Relaxed structures from a DFT study of one Sb atom on free-standing monolayer 1H-MoS2 with O in place of both S atoms of one column

They can include metastable forms and reference structures, such as a clean host or a free molecule. Learned potentials proposed many of the starting structures, and made any amorphous part.

A slab (Mo27O2S52Sb, net moment 1 μB), relaxed in r2SCAN+rVV10:
82
Lattice="14.2758 8.2421 0 -14.2758 8.2421 0 0 0 17" pbc="T T F"
S -4.753 2.744 5.683
S -1.565 2.681 5.683
S 1.563 2.681 5.683
S 4.75 2.744 5.683
S -9.539 5.507 5.685
S -6.351 5.498 5.687
S -3.168 5.474 5.687
S -0.001 5.471 5.685
S 3.165 5.474 5.687
S 6.349 5.498 5.687
S 9.536 5.507 5.685
S -7.953 8.248 5.687
S -4.76 8.243 5.689
S -1.587 8.237 5.687
S 1.584 8.237 5.687
S 4.757 8.243 5.689
S 7.951 8.248 5.687
S -11.173 8.257 5.683
S 11.171 8.257 5.683
S -6.342 10.993 5.687
S -3.159 11.005 5.687
S -0.001 10.998 5.683
S 3.156 11.005 5.687
S 6.339 10.993 5.687
S -1.541 13.79 5.683
S 1.538 13.79 5.683
O -0.002 0 6.059
Mo -1.467 0.847 7.23
Mo 1.465 0.847 7.231
Mo -3.159 3.632 7.238
Mo -0.001 3.627 7.239
Mo 3.157 3.632 7.238
Mo -6.345 3.663 7.241
Mo 6.342 3.663 7.241
Mo -11.136 6.429 7.239
Mo -7.947 6.416 7.241
Mo -4.757 6.404 7.241
Mo -1.585 6.396 7.241
Mo 1.582 6.396 7.241
Mo 4.754 6.404 7.241
Mo 7.944 6.416 7.241
Mo 11.134 6.429 7.239
Mo -9.553 9.162 7.238
Mo -6.354 9.159 7.241
Mo -3.169 9.165 7.241
Mo -0.001 9.16 7.241
Mo 3.166 9.165 7.241
Mo 6.351 9.159 7.241
Mo 9.55 9.162 7.238
Mo -4.748 11.916 7.241
Mo -1.568 11.934 7.238
Mo 1.565 11.934 7.238
Mo 4.745 11.916 7.241
Mo -0.001 14.792 7.23
O -0.001 0 8.406
S -4.751 2.743 8.796
S -1.563 2.674 8.792
S 1.56 2.674 8.792
S 4.748 2.743 8.796
S -9.541 5.508 8.795
S -6.352 5.497 8.795
S -3.167 5.472 8.794
S -0.001 5.47 8.795
S 3.165 5.472 8.794
S 6.349 5.497 8.795
S 9.538 5.508 8.795
S -7.956 8.249 8.794
S -4.76 8.243 8.794
S -1.587 8.237 8.795
S 1.584 8.237 8.795
S 4.757 8.243 8.794
S 7.953 8.249 8.794
S -11.181 8.258 8.792
S 11.179 8.258 8.792
S -6.342 10.994 8.795
S -3.157 11.007 8.794
S -0.001 11 8.796
S 3.154 11.007 8.794
S 6.339 10.994 8.795
S -1.536 13.796 8.792
S 1.533 13.796 8.792
Sb -14.271 8.239 11.317

A slab (Mo27O2S52Sb, net moment 1 μB), relaxed in r2SCAN+rVV10:
82
Lattice="14.2758 8.2421 0 -14.2758 8.2421 0 0 0 17" pbc="T T F"
S -4.736 2.734 5.459
S -1.552 2.669 5.465
S 1.576 2.671 5.461
S -9.527 5.5 5.458
S -6.338 5.49 5.459
S -3.153 5.463 5.464
S 0.013 5.465 5.459
S 3.18 5.466 5.461
S 6.363 5.49 5.462
S -7.941 8.24 5.461
S -4.746 8.233 5.463
S -1.573 8.228 5.462
S 1.598 8.23 5.461
S 4.772 8.235 5.463
S 7.967 8.24 5.464
S -11.164 8.25 5.462
S 11.188 8.251 5.465
S -9.513 10.977 5.458
S -6.328 10.984 5.461
S -3.145 10.997 5.461
S 0.012 10.991 5.458
S 3.168 10.998 5.461
S 6.352 10.985 5.46
S -4.727 13.74 5.459
S -1.525 13.783 5.461
S 1.548 13.785 5.462
O -14.267 8.236 5.845
Mo -1.452 0.838 7.021
Mo -3.145 3.623 7.019
Mo 0.015 3.622 7.012
Mo 3.171 3.625 7.014
Mo -6.333 3.656 7.01
Mo -11.122 6.421 7.014
Mo -7.934 6.408 7.014
Mo -4.744 6.394 7.016
Mo -1.57 6.387 7.017
Mo 1.596 6.389 7.015
Mo 4.768 6.396 7.015
Mo 7.959 6.407 7.017
Mo -12.801 9.08 7.016
Mo -9.539 9.154 7.014
Mo -6.341 9.151 7.015
Mo -3.155 9.156 7.015
Mo 0.013 9.152 7.015
Mo 3.18 9.157 7.015
Mo 6.366 9.152 7.016
Mo 9.565 9.154 7.019
Mo -7.92 11.897 7.015
Mo -4.735 11.907 7.014
Mo -1.554 11.924 7.014
Mo 1.578 11.926 7.014
Mo 4.759 11.908 7.014
Mo -3.13 14.66 7.012
Mo 0.011 14.788 7.016
O -14.263 8.234 8.19
S -4.74 2.736 8.572
S -1.548 2.672 8.572
S 1.577 2.671 8.568
S -9.526 5.5 8.569
S -6.339 5.489 8.568
S -3.154 5.466 8.572
S 0.015 5.464 8.571
S 3.179 5.466 8.568
S 6.362 5.489 8.569
S -11.164 8.25 8.567
S -7.941 8.24 8.568
S -4.747 8.234 8.567
S -1.573 8.229 8.569
S 1.598 8.23 8.569
S 4.771 8.235 8.567
S 7.965 8.24 8.572
S 11.187 8.245 8.572
S -9.513 10.977 8.571
S -6.328 10.984 8.569
S -3.144 10.997 8.568
S 0.012 10.991 8.571
S 3.169 10.999 8.568
S 6.352 10.987 8.568
S -4.725 13.739 8.571
S -1.526 13.782 8.567
S 1.549 13.784 8.567
Sb 11.017 10.119 11.542

A slab (Mo27O2S52Sb, net moment 1 μB), relaxed in r2SCAN+rVV10:
82
Lattice="14.2758 8.2421 0 -14.2758 8.2421 0 0 0 17" pbc="T T F"
S -1.561 2.686 5.761
S 1.566 2.68 5.771
S 4.752 2.743 5.768
S -4.753 2.75 5.761
S -9.537 5.508 5.77
S -6.35 5.499 5.772
S -3.166 5.471 5.775
S 0.001 5.474 5.769
S 3.167 5.475 5.771
S 6.349 5.497 5.771
S -7.952 8.247 5.772
S -4.758 8.24 5.773
S -1.585 8.236 5.771
S 1.585 8.237 5.771
S 4.755 8.242 5.772
S 7.942 8.247 5.766
S -11.169 8.257 5.77
S 11.172 8.263 5.786
S -6.342 10.99 5.769
S -3.156 11.004 5.768
S 0.002 10.997 5.767
S 3.157 11.007 5.771
S 6.34 10.994 5.772
S -4.75 13.739 5.75
S -1.526 13.785 5.756
S 1.54 13.793 5.771
O -14.26 8.24 6.146
Mo -1.441 0.867 7.316
Mo -3.157 3.626 7.327
Mo -0.001 3.63 7.322
Mo 3.16 3.634 7.324
Mo -6.341 3.666 7.325
Mo 6.344 3.662 7.324
Mo -11.132 6.429 7.325
Mo -7.946 6.416 7.326
Mo -4.755 6.403 7.327
Mo -1.582 6.396 7.326
Mo 1.584 6.397 7.325
Mo 4.755 6.404 7.325
Mo 7.95 6.416 7.321
Mo -12.804 9.087 7.323
Mo -9.549 9.162 7.325
Mo -6.351 9.158 7.325
Mo -3.167 9.164 7.324
Mo 0 9.16 7.325
Mo 3.166 9.166 7.325
Mo 6.347 9.157 7.324
Mo 9.526 9.178 7.321
Mo -4.749 11.916 7.32
Mo -1.565 11.934 7.32
Mo 1.567 11.934 7.324
Mo 4.746 11.917 7.325
Mo -3.147 14.638 7.293
Mo -0.002 14.797 7.318
O 0.006 0.009 8.492
S -4.753 2.745 8.886
S -1.558 2.674 8.883
S 1.566 2.679 8.876
S 4.752 2.744 8.882
S -9.538 5.507 8.882
S -6.35 5.499 8.881
S -3.164 5.47 8.88
S 0.002 5.471 8.88
S 3.167 5.474 8.879
S 6.354 5.498 8.877
S -7.952 8.248 8.879
S -4.757 8.243 8.878
S -1.586 8.237 8.879
S 1.584 8.238 8.879
S 4.755 8.242 8.878
S 7.945 8.249 8.879
S -11.171 8.257 8.878
S 11.167 8.256 8.864
S -6.339 10.994 8.877
S -3.156 11.007 8.875
S -0.001 11.001 8.879
S 3.156 11.007 8.879
S 6.339 10.994 8.878
S -4.727 13.751 8.874
S -1.547 13.795 8.87
S 1.533 13.794 8.874
Sb 11.063 8.324 11.25

A slab (Mo27O2S52Sb, net moment 1 μB), relaxed in r2SCAN+rVV10:
82
Lattice="14.2758 8.2421 0 -14.2758 8.2421 0 0 0 17" pbc="T T F"
S -1.565 2.703 5.674
S 1.563 2.703 5.674
S -4.753 2.765 5.674
S 4.75 2.765 5.674
S -9.539 5.528 5.676
S -6.351 5.519 5.678
S -3.168 5.495 5.678
S -0.001 5.493 5.677
S 3.165 5.495 5.678
S 6.349 5.519 5.678
S 9.537 5.528 5.676
S -11.173 8.278 5.674
S -7.953 8.269 5.678
S -4.76 8.264 5.68
S -1.587 8.258 5.679
S 1.584 8.258 5.679
S 4.757 8.264 5.68
S 7.951 8.269 5.678
S 11.171 8.278 5.674
S -6.341 11.014 5.678
S -3.158 11.027 5.679
S -0.001 11.02 5.675
S 3.156 11.027 5.678
S 6.339 11.015 5.678
S -1.541 13.811 5.674
S 1.539 13.811 5.674
O -0.001 0.021 6.05
Mo -1.467 0.868 7.221
Mo 1.465 0.868 7.221
Mo -0.001 3.648 7.231
Mo -6.345 3.684 7.232
Mo -3.159 3.654 7.229
Mo 3.157 3.654 7.229
Mo 6.343 3.684 7.232
Mo -7.947 6.437 7.232
Mo -4.757 6.425 7.232
Mo -1.584 6.417 7.232
Mo 1.582 6.417 7.232
Mo 4.755 6.425 7.232
Mo 7.945 6.437 7.232
Mo -11.136 6.45 7.23
Mo 11.134 6.45 7.23
Mo -9.553 9.183 7.229
Mo -6.354 9.181 7.232
Mo -3.169 9.186 7.233
Mo -0.001 9.181 7.232
Mo 3.167 9.186 7.233
Mo 6.351 9.181 7.232
Mo 9.55 9.183 7.229
Mo -4.748 11.937 7.232
Mo 4.746 11.937 7.232
Mo -1.567 11.955 7.23
Mo 1.565 11.955 7.23
Mo -0.001 14.813 7.222
O -0.001 0.023 8.397
S -1.563 2.694 8.783
S 1.561 2.694 8.783
S -4.751 2.764 8.787
S 4.748 2.764 8.787
S -9.54 5.529 8.787
S -6.351 5.518 8.786
S -3.167 5.493 8.785
S -0.001 5.49 8.787
S 3.165 5.493 8.785
S 6.349 5.518 8.786
S 9.538 5.529 8.787
S -11.181 8.279 8.783
S -7.956 8.27 8.785
S -4.76 8.264 8.785
S -1.587 8.258 8.786
S 1.584 8.258 8.786
S 4.758 8.264 8.785
S 7.953 8.27 8.785
S 11.179 8.28 8.783
S -6.342 11.015 8.786
S -3.157 11.028 8.785
S -0.001 11.021 8.788
S 3.155 11.028 8.785
S 6.339 11.015 8.786
S -1.535 13.817 8.784
S 1.533 13.817 8.784
Sb 0.002 0.089 11.326

A slab (Mo27O2S52Sb, net moment 1 μB), relaxed in r2SCAN+rVV10:
82
Lattice="14.2758 8.2421 0 -14.2758 8.2421 0 0 0 17" pbc="T T F"
S -1.66 3.042 6.903
S 3.131 5.437 6.948
S 6.263 5.406 6.933
S -6.296 5.473 6.945
S 0.003 5.593 6.917
S -3.173 5.775 6.867
S -10.927 8.132 6.867
S 7.699 8.088 6.859
S -7.858 8.208 6.937
S 4.684 8.184 6.937
S 10.894 8.155 6.934
S -4.744 8.338 6.935
S 1.582 8.261 6.936
S -1.557 8.361 6.932
S -9.529 10.925 6.946
S 6.379 10.945 6.944
S -6.358 10.99 6.933
S 0.041 11.032 6.944
S 3.221 10.958 6.935
S -3.151 11.053 6.946
S -4.803 13.703 6.942
S 1.694 13.674 6.919
S 4.846 13.674 6.938
S 1.587 2.644 6.965
S 9.597 10.922 7.005
S -1.513 13.789 6.963
O 0.385 16.202 7.242
Sb -0.585 0.914 8.506
Mo 3.16 3.594 8.501
Mo 0.021 3.823 8.502
Mo -3.179 4.116 8.501
Mo -10.991 6.347 8.501
Mo 4.704 6.35 8.5
Mo 7.817 6.323 8.5
Mo -7.864 6.377 8.5
Mo 1.575 6.437 8.5
Mo -4.754 6.524 8.5
Mo -1.574 6.559 8.5
Mo -12.376 8.925 8.503
Mo 9.134 8.89 8.5
Mo -9.44 9.081 8.501
Mo 3.158 9.14 8.5
Mo 6.258 9.089 8.5
Mo -6.326 9.185 8.5
Mo -3.149 9.238 8.5
Mo 0.027 9.215 8.5
Mo 11.344 9.909 8.502
Mo -7.963 11.847 8.5
Mo -4.783 11.905 8.5
Mo 1.668 11.885 8.501
Mo 4.811 11.853 8.5
Mo 7.952 11.879 8.5
Mo -1.544 11.955 8.501
Mo -3.197 14.572 8.501
Mo 0.186 14.56 8.502
O 0.385 16.199 9.765
S 1.587 2.645 10.039
S 9.597 10.922 9.997
S -1.514 13.789 10.04
S -1.66 3.043 10.102
S 3.131 5.438 10.053
S 6.263 5.407 10.067
S -6.296 5.474 10.055
S 0.003 5.595 10.084
S -3.173 5.777 10.134
S -10.925 8.132 10.136
S 7.698 8.088 10.141
S -7.857 8.207 10.064
S 4.685 8.184 10.063
S 10.891 8.154 10.069
S -4.744 8.338 10.065
S 1.582 8.261 10.064
S -1.557 8.361 10.068
S -9.529 10.925 10.056
S 6.379 10.945 10.057
S -6.358 10.99 10.067
S 0.041 11.032 10.056
S 3.222 10.957 10.066
S -3.151 11.053 10.054
S -4.804 13.702 10.058
S 1.695 13.673 10.084
S 4.847 13.674 10.063

A slab (Mo27O2S52Sb, net moment 1 μB), relaxed in r2SCAN+rVV10:
82
Lattice="14.2758 8.2421 0 -14.2758 8.2421 0 0 0 17" pbc="T T F"
S 1.598 3.305 6.654
S -1.834 13.61 6.84
S -4.679 2.736 6.944
S -9.304 5.385 6.866
S -6.251 5.471 6.935
S -3.121 5.482 6.943
S 6.317 5.535 6.937
S 9.415 5.472 6.928
S -0.024 5.686 6.929
S 3.209 5.709 6.927
S -10.992 8.078 6.939
S -7.906 8.223 6.938
S -4.77 8.222 6.94
S 7.966 8.248 6.939
S 11.123 8.209 6.94
S -1.607 8.32 6.937
S 4.787 8.347 6.938
S 1.588 8.372 6.938
S -6.397 10.984 6.944
S -3.269 10.954 6.93
S 6.445 10.974 6.93
S -0.03 11.056 6.947
S -1.501 2.637 6.986
S 4.741 2.776 6.961
S 3.184 11.073 6.951
S 1.527 13.887 6.999
O -0.235 16.154 7.318
Sb 1.643 1.832 8.5
Mo -6.261 3.648 8.5
Mo -3.095 3.634 8.5
Mo 6.315 3.7 8.5
Mo -0.017 3.897 8.5
Mo 3.217 3.928 8.5
Mo -7.831 6.367 8.5
Mo -4.708 6.392 8.5
Mo 7.896 6.421 8.5
Mo 10.984 6.354 8.5
Mo -1.6 6.51 8.5
Mo 4.787 6.537 8.5
Mo 1.591 6.568 8.5
Mo -12.818 7.608 8.501
Mo 12.745 8.964 8.5
Mo -6.353 9.142 8.5
Mo 9.558 9.146 8.5
Mo -9.46 9.151 8.5
Mo -3.218 9.162 8.5
Mo -0.02 9.241 8.5
Mo 6.405 9.184 8.5
Mo 3.189 9.255 8.5
Mo -4.829 11.89 8.5
Mo -1.716 11.873 8.5
Mo 4.878 11.885 8.5
Mo 1.562 11.96 8.5
Mo -0.46 14.444 8.5
Mo 3.517 14.442 8.501
O -0.235 16.154 9.682
S -1.501 2.638 10.014
S 4.741 2.776 10.039
S 3.184 11.073 10.049
S 1.527 13.887 10.002
S -4.679 2.736 10.056
S -9.303 5.385 10.134
S -6.25 5.471 10.065
S -3.121 5.483 10.057
S 6.317 5.535 10.063
S 9.415 5.472 10.072
S -0.024 5.686 10.071
S 3.209 5.709 10.072
S -10.991 8.078 10.062
S -7.906 8.223 10.062
S -4.77 8.222 10.06
S 7.966 8.248 10.061
S 11.123 8.209 10.06
S -1.607 8.32 10.063
S 4.787 8.347 10.061
S 1.588 8.372 10.062
S -6.397 10.984 10.056
S -3.269 10.954 10.07
S 6.445 10.973 10.07
S -0.03 11.056 10.053
S -1.834 13.61 10.159
S 1.598 3.305 10.346

A slab (Mo27O2S52Sb, net moment 1 μB), relaxed in r2SCAN+rVV10:
82
Lattice="14.2758 8.2421 0 -14.2758 8.2421 0 0 0 17" pbc="T T F"
S -4.759 2.749 6.304
S -9.544 5.512 6.321
S -6.348 5.516 6.292
S -3.159 5.507 6.316
S 6.347 5.492 6.346
S -1.58 8.244 6.346
S 1.567 8.216 6.347
S 4.737 8.214 6.319
S 7.928 8.227 6.316
S -7.943 8.267 6.32
S -4.743 8.278 6.319
S -6.329 11.022 6.346
S 3.146 10.99 6.32
S 6.327 10.985 6.292
S -1.552 2.705 6.413
S 4.73 2.755 6.371
S 0.004 5.433 6.395
S 3.145 5.44 6.375
S 11.159 8.236 6.412
S -11.195 8.266 6.424
S -3.137 11.044 6.375
S -0.019 11.013 6.371
S -4.702 13.767 6.395
S 1.521 13.807 6.424
S 1.537 2.623 6.476
S -1.502 13.845 6.476
O -0.042 0.026 7.15
Mo -6.362 3.675 7.843
Mo -3.203 3.689 7.881
Mo 6.347 3.668 7.908
Mo -11.088 6.404 7.934
Mo -7.931 6.419 7.86
Mo -4.761 6.43 7.858
Mo -1.591 6.409 7.905
Mo 1.58 6.394 7.925
Mo 4.748 6.395 7.898
Mo 7.932 6.419 7.905
Mo 3.165 9.148 7.878
Mo -9.502 9.163 7.915
Mo -6.338 9.172 7.878
Mo -3.162 9.177 7.898
Mo -0.002 9.157 7.907
Mo 6.329 9.153 7.859
Mo 9.481 9.174 7.881
Mo -4.746 11.922 7.925
Mo 1.591 11.892 7.915
Mo 4.753 11.903 7.86
Mo -0.013 3.632 8.007
Mo 3.155 3.629 7.964
Mo 11.125 6.44 8.007
Mo -1.564 11.94 7.963
Mo -1.661 0.961 8.059
Mo -12.714 9.061 8.095
Mo 0.073 14.726 8.095
S -4.81 2.779 9.42
S -9.478 5.474 9.441
S -6.347 5.502 9.405
S -3.206 5.52 9.438
S -7.901 8.234 9.437
S -4.76 8.249 9.431
S 4.754 8.243 9.431
S 7.894 8.261 9.438
S 3.196 10.97 9.437
S 6.339 10.991 9.405
S -1.682 2.832 9.537
S -0.011 5.518 9.498
S 3.174 5.491 9.483
S 6.342 5.502 9.458
S 9.493 5.496 9.498
S -10.991 8.226 9.516
S -1.592 8.244 9.458
S 1.592 8.245 9.457
S 10.983 8.286 9.537
S -9.492 10.986 9.483
S -6.342 10.986 9.457
S -3.167 10.993 9.483
S 0.017 10.972 9.483
S 1.658 13.65 9.516
S 1.582 2.698 9.576
O -13.609 7.86 9.565
S -1.544 13.768 9.576
Sb -0.742 0.432 10.708
